Relaxed structures: Fm-3m PtIn2(111) on P4/mmm FePt(101)

2 cells of PtIn2(111) on 3 of FePt(101), with [10-1] along [10-1]; the film is strained by +4.6% and +1.9% in the plane and −3.3% along its normal. The learned potential PET-MAD placed the film on the substrate, for up to three pairs of terminations. DFT then relaxed up to 6 Å on each side of the interface, with the rest of the substrate held and the rest of the film rigid, and the same atoms of each slab alone.

The interface (18 Fe, 16 In and 26 Pt atoms), relaxed in r2SCAN+rVV10:
60
Lattice="0 4.6038 0 -8.1816 0 0 0 0 38.4" pbc="T T F"
Fe -5.454 1.13 6.718
Fe -2.727 1.13 6.718
Fe 0 1.13 6.718
Pt -6.818 3.432 6.718
Pt -4.091 3.432 6.718
Pt -1.364 3.432 6.718
Pt -6.818 0.444 8.915
Pt -4.091 0.444 8.915
Pt -1.364 0.444 8.915
Fe -5.454 2.746 8.915
Fe -2.727 2.746 8.915
Fe 0 2.746 8.915
Pt -6.818 2.059 11.112
Pt -4.091 2.059 11.112
Pt -1.364 2.059 11.112
Fe -5.454 4.361 11.112
Fe -2.727 4.361 11.112
Fe 0 4.361 11.112
Fe -8.18 1.399 13.316
Fe -5.454 1.396 13.321
Fe -2.727 1.399 13.331
Pt -6.818 3.692 13.287
Pt -4.092 3.697 13.29
Pt -1.363 3.705 13.29
Fe -2.725 2.949 15.442
Pt -6.819 0.663 15.494
Pt -4.094 0.656 15.515
Pt -1.357 0.666 15.523
Fe -5.46 2.947 15.47
Fe 0 2.957 15.458
Fe -2.757 0.015 17.647
Fe -8.081 0.025 17.683
Fe -5.509 0.104 17.71
Pt -6.838 2.358 17.659
Pt -4.064 2.381 17.651
Pt -1.378 2.409 17.663
In -1.343 0.82 19.881
In -5.434 3.022 19.898
Pt -6.827 0.719 20.222
Pt -2.721 3.133 20.233
In -4.095 0.77 21.252
In -0.013 3.077 21.251
In -6.775 0.768 23.047
In -2.69 3.075 23.033
Pt -4.067 0.774 23.945
Pt -8.157 3.069 23.942
In -1.373 0.771 24.75
In -5.464 3.072 24.75
In -4.078 0.771 26.661
In -8.169 3.073 26.661
Pt -1.36 0.771 27.488
Pt -5.451 3.073 27.488
In -6.825 0.773 28.297
In -2.734 3.075 28.297
In -1.339 0.774 30.229
In -5.429 3.076 30.229
Pt -6.797 0.774 31.015
Pt -2.706 3.075 31.015
In -4.077 0.774 31.734
In -8.168 3.076 31.734

The strained slab of Fm-3m PtIn2(111) alone (16 In and 8 Pt atoms), relaxed in r2SCAN+rVV10:
24
Lattice="0 4.6038 0 -8.1816 0 0 0 0 25.6" pbc="T T F"
In -1.337 0.737 6.741
In -5.428 3.039 6.741
Pt -6.791 0.737 7.478
Pt -2.7 3.039 7.478
In -4.082 0.737 8.276
In -8.172 3.039 8.276
In -6.764 0.741 10.19
In -2.673 3.042 10.19
Pt -4.064 0.741 11.006
Pt -8.155 3.043 11.006
In -1.361 0.741 11.837
In -5.452 3.043 11.837
In -4.066 0.741 13.749
In -8.156 3.043 13.749
Pt -1.348 0.741 14.575
Pt -5.439 3.043 14.575
In -6.812 0.744 15.384
In -2.722 3.046 15.384
In -1.327 0.745 17.316
In -5.417 3.047 17.316
Pt -6.785 0.744 18.103
Pt -2.694 3.046 18.103
In -4.064 0.745 18.822
In -8.155 3.046 18.822
